Relaxed surfaces of Mg2NiO3 (C2/m)

Miller indices refer to the conventional cell with roughly a = 5.2 Å, b = 9.0 Å, c = 5.2 Å, beta = 109.5°. A slab's termination, or an adsorbate's site, needn't be the most stable one. Unless it was free, the lattice is the bulk crystal's, which may come from another functional.

A (131) slab with H added as an adsorbate (1 H, 32 Mg, 16 Ni and 48 O atoms, net moment 1 μB), relaxed in r2SCAN+U with the first 24 atoms held:
97
Lattice="8.9105 0 0 2.9692 11.8506 0 0 0 20.6338" pbc="T T F"
O 2.964 0.018 5.889
O 5.938 0.008 5.916
O 8.911 0.011 5.892
Mg 4.454 1.484 5.932
Mg 7.43 1.468 5.94
O 2.969 2.968 5.917
O 5.942 2.962 5.907
O 8.903 2.966 5.908
Mg 7.423 4.459 5.948
O 2.968 5.933 5.916
O 5.941 5.937 5.89
O 8.904 5.943 5.889
Mg 4.458 7.393 5.939
Mg 10.393 7.41 5.932
O 2.971 8.886 5.907
O 5.933 8.891 5.908
O 8.908 8.892 5.916
Mg 4.453 10.385 5.948
Mg 1.479 1.504 5.955
Ni 4.452 4.446 5.959
Ni 1.486 4.453 5.961
Mg 7.418 7.428 5.954
Ni 7.426 10.378 5.961
Ni 10.392 10.371 5.96
Ni 2.966 0.019 8.008
Mg 5.94 0.021 8.023
Ni 8.907 0.023 8.015
O 1.489 1.508 8.018
O 4.461 1.508 8.019
O 7.409 1.502 8.007
Mg 2.973 2.968 8.012
Mg 5.929 2.974 8.012
Mg 8.912 2.966 7.995
O 1.491 4.461 8.026
O 4.451 4.453 8.039
O 7.414 4.456 7.995
Mg 2.964 5.938 8.024
Ni 5.935 5.943 8.01
Ni 8.913 5.943 8.003
O 4.449 7.423 8.023
O 7.422 7.432 8.03
O 10.396 7.426 8.02
Mg 2.961 8.911 8.018
Mg 5.934 8.905 8.007
Mg 8.917 8.894 8.007
O 4.451 10.368 8.024
O 7.43 10.373 8.03
O 10.385 10.376 8.032
O 8.899 3.007 10.018
Mg 7.455 4.435 10.016
O 2.96 0.013 10.112
O 5.935 0.011 10.113
O 8.911 0.019 10.126
Mg 1.46 1.52 10.134
Ni 4.443 1.496 10.128
Ni 7.445 1.525 10.148
O 2.962 2.995 10.116
O 5.955 3.026 10.139
Mg 4.452 4.466 10.143
O 2.966 5.934 10.118
Ni 4.446 7.429 10.125
Mg 7.422 7.425 10.126
Ni 10.397 7.431 10.125
O 2.966 8.923 10.106
O 5.942 8.91 10.109
O 8.901 8.916 10.108
Mg 4.454 10.396 10.117
Mg 7.411 10.408 10.127
Mg 10.397 10.404 10.13
Mg 1.447 4.447 10.159
O 5.973 5.912 10.167
O 8.876 5.924 10.157
Mg 2.962 0.029 12.205
Mg 5.945 0.013 12.186
Mg 8.9 0.079 12.214
O 1.525 1.465 12.222
O 4.436 1.486 12.24
Mg 5.866 2.914 12.186
Ni 2.929 2.985 12.193
O 1.485 4.521 12.241
O 4.464 4.479 12.241
Mg 2.964 5.936 12.191
Mg 5.869 6.045 12.219
Mg 8.976 6.027 12.207
O 4.431 7.449 12.25
O 7.424 7.435 12.233
O 10.408 7.458 12.244
Mg 2.967 8.928 12.188
Ni 5.937 8.941 12.175
Ni 8.905 8.937 12.174
O 4.447 10.398 12.224
O 7.421 10.398 12.217
O 10.397 10.408 12.226
O 7.38 1.509 12.26
Ni 8.976 2.921 12.428
O 7.356 4.558 12.547
H 7.601 4.279 13.455

A (131) slab with H added as an adsorbate (1 H, 32 Mg, 16 Ni and 48 O atoms, net moment 1 μB), relaxed in r2SCAN+U with the first 24 atoms held:
97
Lattice="8.9105 0 0 2.9692 11.8506 0 0 0 20.6338" pbc="T T F"
O 2.964 0.018 5.889
O 5.938 0.008 5.916
O 8.911 0.011 5.892
Mg 4.454 1.484 5.932
Mg 7.43 1.468 5.94
O 2.969 2.968 5.917
O 5.942 2.962 5.907
O 8.903 2.966 5.908
Mg 7.423 4.459 5.948
O 2.968 5.933 5.916
O 5.941 5.937 5.89
O 8.904 5.943 5.889
Mg 4.458 7.393 5.939
Mg 10.393 7.41 5.932
O 2.971 8.886 5.907
O 5.933 8.891 5.908
O 8.908 8.892 5.916
Mg 4.453 10.385 5.948
Mg 1.479 1.504 5.955
Ni 4.452 4.446 5.959
Ni 1.486 4.453 5.961
Mg 7.418 7.428 5.954
Ni 7.426 10.378 5.961
Ni 10.392 10.371 5.96
Ni 2.967 0.02 8.009
Mg 5.941 0.022 8.021
Ni 8.91 0.023 8.015
O 1.492 1.509 8.018
O 4.46 1.507 8.019
O 7.412 1.5 8.008
Mg 2.981 2.96 8.003
Mg 5.938 2.984 8.025
Mg 8.897 2.968 7.992
O 1.497 4.46 8.009
O 4.442 4.452 8.039
O 7.419 4.46 8.02
Mg 2.97 5.944 8.019
Ni 5.939 5.938 8.016
Ni 8.905 5.942 8.005
O 4.442 7.425 8.023
O 7.425 7.436 8.029
O 10.399 7.423 8.021
Mg 2.961 8.911 8.019
Mg 5.933 8.906 8.005
Mg 8.919 8.894 8.007
O 4.451 10.371 8.025
O 7.429 10.375 8.029
O 10.388 10.376 8.032
O 8.928 3.005 10.014
Mg 1.443 4.445 10.05
O 0.006 0.019 10.129
O 2.962 0.024 10.12
O 5.939 0.004 10.108
Mg 1.456 1.527 10.138
Ni 4.461 1.496 10.126
Ni 7.443 1.52 10.143
O 2.946 3.015 10.131
O 5.936 2.999 10.123
Mg 7.454 4.43 10.143
Mg 4.459 4.462 10.141
O 2.937 5.903 10.149
O 5.94 5.943 10.127
Ni 4.454 7.432 10.123
Mg 7.415 7.429 10.11
Ni 10.392 7.428 10.134
O 2.969 8.919 10.112
O 5.94 8.921 10.102
O 8.901 8.915 10.105
Mg 4.457 10.4 10.116
Mg 7.412 10.41 10.124
Mg 10.399 10.402 10.129
O 8.921 5.926 10.158
Mg 2.967 0.024 12.204
Mg 5.947 0.009 12.183
Mg 8.905 0.075 12.215
O 1.528 1.507 12.235
O 4.47 1.49 12.241
Ni 3.031 2.913 12.185
Mg 5.976 2.982 12.209
O 4.441 4.47 12.243
O 7.403 4.524 12.248
Mg 3.031 6.012 12.192
Mg 5.935 5.973 12.201
Mg 8.839 6.024 12.21
O 4.459 7.446 12.249
O 7.409 7.464 12.215
Mg 2.966 8.933 12.188
Ni 5.938 8.937 12.172
Ni 8.906 8.934 12.171
O 4.446 10.409 12.227
O 7.422 10.404 12.215
O 10.399 10.394 12.224
O 7.38 1.46 12.252
O 10.397 7.427 12.254
Ni 8.834 2.922 12.418
O 1.52 4.567 12.494
H 1.339 4.247 13.401

A (131) slab with H added as an adsorbate (1 H, 32 Mg, 16 Ni and 48 O atoms, net moment 1 μB), relaxed in r2SCAN+U with the first 24 atoms held:
97
Lattice="8.9105 0 0 2.9692 11.8506 0 0 0 20.6338" pbc="T T F"
O 2.964 0.018 5.889
O 5.938 0.008 5.916
O 8.911 0.011 5.892
Mg 4.454 1.484 5.932
Mg 7.43 1.468 5.94
O 2.969 2.968 5.917
O 5.942 2.962 5.907
O 8.903 2.966 5.908
Mg 7.423 4.459 5.948
O 2.968 5.933 5.916
O 5.941 5.937 5.89
O 8.904 5.943 5.889
Mg 4.458 7.393 5.939
Mg 10.393 7.41 5.932
O 2.971 8.886 5.907
O 5.933 8.891 5.908
O 8.908 8.892 5.916
Mg 4.453 10.385 5.948
Mg 1.479 1.504 5.955
Ni 4.452 4.446 5.959
Ni 1.486 4.453 5.961
Mg 7.418 7.428 5.954
Ni 7.426 10.378 5.961
Ni 10.392 10.371 5.96
Ni 2.968 0.023 8.01
Mg 5.934 0.021 8.02
Ni 8.911 0.02 8.013
O 1.473 1.508 8.017
O 4.465 1.498 8.007
O 7.417 1.507 8.019
Mg 2.984 2.96 7.991
Mg 5.928 2.983 8.024
Mg 8.903 2.971 8.004
O 7.428 4.446 8.033
O 1.478 4.461 8.013
O 4.454 4.462 8.024
Mg 2.972 5.942 8.017
Ni 5.938 5.937 8.015
Ni 8.909 5.941 8.009
O 4.445 7.427 8.02
O 7.427 7.434 8.03
O 10.4 7.424 8.02
Mg 2.962 8.91 8.018
Mg 5.934 8.905 8.005
Mg 8.919 8.893 8.006
O 4.454 10.371 8.024
O 7.428 10.374 8.03
O 10.386 10.375 8.029
O 2.949 3.007 10.009
O 2.961 0.02 10.129
O 5.939 0.002 10.107
O 8.914 0.022 10.118
Mg 1.515 1.527 10.135
Ni 4.434 1.518 10.145
Ni 7.415 1.495 10.12
O 5.939 2.996 10.123
O 8.927 3.011 10.128
Mg 1.5 4.444 10.071
Mg 7.425 4.458 10.128
O 2.949 5.916 10.137
O 5.944 5.941 10.126
Ni 4.458 7.432 10.118
Mg 7.418 7.429 10.111
Ni 10.394 7.427 10.132
O 2.969 8.922 10.11
O 5.943 8.92 10.101
O 8.902 8.912 10.107
Mg 4.46 10.4 10.114
Mg 7.41 10.412 10.127
Mg 10.397 10.397 10.121
Mg 4.431 4.431 10.15
O 8.927 5.918 10.164
Mg 5.943 0.004 12.182
Mg 8.908 0.043 12.193
Mg 2.97 0.051 12.221
O 1.443 1.512 12.229
O 7.411 1.494 12.238
Ni 8.842 2.924 12.179
Mg 5.906 2.977 12.208
O 4.467 4.512 12.242
O 7.43 4.474 12.243
Mg 3.04 6.007 12.177
Mg 5.928 5.971 12.198
Mg 8.849 6.033 12.22
O 7.408 7.446 12.22
O 4.46 7.458 12.24
Mg 2.97 8.929 12.184
Ni 5.939 8.938 12.172
Ni 8.906 8.932 12.171
O 4.45 10.413 12.226
O 7.423 10.388 12.214
O 10.4 10.401 12.222
O 4.505 1.444 12.258
O 10.402 7.431 12.254
Ni 3.054 2.898 12.402
O 1.433 4.573 12.45
H 1.696 4.196 13.318

A (131) slab with H added as an adsorbate (1 H, 32 Mg, 16 Ni and 48 O atoms, net moment 1 μB), relaxed in r2SCAN+U with the first 24 atoms held:
97
Lattice="8.9105 0 0 2.9692 11.8506 0 0 0 20.6338" pbc="T T F"
O 2.964 0.018 5.889
O 5.938 0.008 5.916
O 8.911 0.011 5.892
Mg 4.454 1.484 5.932
Mg 7.43 1.468 5.94
O 2.969 2.968 5.917
O 5.942 2.962 5.907
O 8.903 2.966 5.908
Mg 7.423 4.459 5.948
O 2.968 5.933 5.916
O 5.941 5.937 5.89
O 8.904 5.943 5.889
Mg 4.458 7.393 5.939
Mg 10.393 7.41 5.932
O 2.971 8.886 5.907
O 5.933 8.891 5.908
O 8.908 8.892 5.916
Mg 4.453 10.385 5.948
Mg 1.479 1.504 5.955
Ni 4.452 4.446 5.959
Ni 1.486 4.453 5.961
Mg 7.418 7.428 5.954
Ni 7.426 10.378 5.961
Ni 10.392 10.371 5.96
Ni 2.97 0.019 8.008
Mg 5.94 0.024 8.023
Ni 8.906 0.019 8.009
O 1.493 1.502 8.004
O 4.456 1.502 8.022
O 7.415 1.494 8.008
Mg 2.98 2.972 8.002
Mg 5.938 2.981 8.024
Mg 8.899 2.985 7.99
O 4.445 4.445 8.034
O 1.498 4.453 8.022
O 7.416 4.453 8.018
Mg 2.963 5.939 8.022
Ni 5.941 5.941 8.011
Ni 8.91 5.937 8.011
O 4.445 7.429 8.015
O 7.424 7.441 8.024
O 10.399 7.428 8.015
Mg 2.962 8.904 8.019
Mg 5.933 8.9 8.007
Mg 8.918 8.888 8.006
O 4.453 10.377 8.03
O 7.426 10.381 8.035
O 10.389 10.379 8.034
Mg 1.452 1.526 10.049
O 8.927 2.976 10.009
O 5.939 0.005 10.118
Ni 4.456 1.503 10.139
Ni 7.445 1.525 10.145
O 2.948 2.969 10.131
O 5.937 2.995 10.121
Mg 7.453 4.437 10.133
Mg 4.467 4.474 10.123
O 2.967 5.924 10.11
O 5.943 5.946 10.112
O 8.904 5.935 10.129
Ni 4.452 7.423 10.118
Mg 7.427 7.416 10.114
Ni 10.391 7.415 10.126
O 2.967 8.925 10.11
O 5.945 8.925 10.106
O 8.901 8.916 10.101
Mg 4.458 10.387 10.122
Mg 7.417 10.399 10.124
Mg 10.39 10.386 10.122
O 0.024 0.028 10.153
O 2.936 0.04 10.165
Mg 1.446 4.447 10.153
Mg 5.948 0.021 12.183
Mg 5.974 2.991 12.206
Ni 3.035 3.062 12.181
O 1.522 4.472 12.235
O 4.466 4.488 12.22
O 7.369 4.539 12.237
Mg 2.968 5.946 12.179
Mg 8.905 5.94 12.223
Mg 5.934 5.984 12.194
O 4.447 7.431 12.241
O 7.422 7.45 12.215
O 10.394 7.419 12.244
Mg 2.966 8.89 12.182
Ni 5.939 8.905 12.173
Ni 8.906 8.9 12.17
O 4.445 10.4 12.238
O 7.437 10.392 12.22
O 10.389 10.379 12.222
Mg 5.999 11.809 12.224
Mg 11.807 11.835 12.2
O 4.448 1.509 12.261
O 7.417 1.476 12.26
Ni 8.822 3.08 12.412
O 1.535 1.412 12.482
H 1.291 1.78 13.358

A (131) slab (32 Mg, 16 Ni and 48 O atoms), relaxed in r2SCAN+U with the first 24 atoms held:
96
Lattice="8.9105 0 0 2.9692 11.8506 0 0 0 20.6338" pbc="T T F"
O 2.964 0.018 5.889
O 5.938 0.008 5.916
O 8.911 0.011 5.892
Mg 4.454 1.484 5.932
Mg 7.43 1.468 5.94
O 2.969 2.968 5.917
O 5.942 2.962 5.907
O 8.903 2.966 5.908
Mg 7.423 4.459 5.948
O 2.968 5.933 5.916
O 5.941 5.937 5.89
O 8.904 5.943 5.889
Mg 4.458 7.393 5.939
Mg 10.393 7.41 5.932
O 2.971 8.886 5.907
O 5.933 8.891 5.908
O 8.908 8.892 5.916
Mg 4.453 10.385 5.948
Mg 1.479 1.504 5.955
Ni 4.452 4.446 5.959
Ni 1.486 4.453 5.961
Mg 7.418 7.428 5.954
Ni 7.426 10.378 5.961
Ni 10.392 10.371 5.96
Ni 2.968 0.017 8.007
Mg 5.938 0.018 8.018
Ni 8.909 0.017 8.011
O 1.483 1.513 8.023
O 4.46 1.502 8.013
O 7.417 1.502 8.014
Mg 2.979 2.966 8.006
Mg 5.932 2.982 8.018
Mg 8.904 2.977 8.006
O 1.489 4.45 8.028
O 7.423 4.446 8.023
O 4.447 4.451 8.029
Mg 2.967 5.943 8.018
Ni 5.938 5.942 8.01
Ni 8.908 5.942 8.007
O 4.447 7.428 8.014
O 7.423 7.438 8.023
O 10.4 7.427 8.013
Mg 2.962 8.907 8.018
Mg 5.934 8.902 8.006
Mg 8.918 8.891 8.006
O 4.453 10.371 8.023
O 7.429 10.375 8.028
O 10.386 10.376 8.029
O 0.004 0.016 10.118
O 2.962 0.016 10.118
O 5.939 0.005 10.109
Mg 1.484 1.5 10.114
Ni 4.453 1.501 10.125
Ni 7.423 1.501 10.122
O 2.962 2.993 10.103
O 5.938 2.997 10.109
O 8.915 2.992 10.103
Mg 1.472 4.478 10.126
Mg 4.457 4.467 10.126
Mg 7.429 4.461 10.115
O 2.968 5.93 10.109
O 5.944 5.941 10.118
O 8.901 5.941 10.119
Ni 4.452 7.426 10.122
Mg 7.424 7.425 10.114
Ni 10.393 7.426 10.126
O 2.967 8.922 10.109
O 5.944 8.917 10.103
O 8.902 8.919 10.103
Mg 4.458 10.387 10.114
Mg 7.412 10.403 10.126
Mg 10.397 10.392 10.126
Mg 2.969 0.033 12.199
Mg 5.943 0.015 12.178
Mg 8.903 0.05 12.193
O 1.483 1.51 12.215
O 4.457 1.5 12.243
O 7.42 1.506 12.242
Ni 2.965 2.991 12.171
Mg 5.939 2.983 12.184
Ni 8.91 2.997 12.172
O 1.482 4.476 12.216
O 4.458 4.477 12.224
O 7.419 4.482 12.225
Mg 2.972 5.94 12.178
Mg 5.933 5.976 12.192
Mg 8.908 5.959 12.2
O 4.449 7.431 12.242
O 7.422 7.436 12.216
O 10.396 7.425 12.243
Mg 2.969 8.909 12.184
Ni 5.939 8.922 12.172
Ni 8.904 8.916 12.171
O 4.448 10.407 12.225
O 7.422 10.402 12.215
O 10.398 10.402 12.224
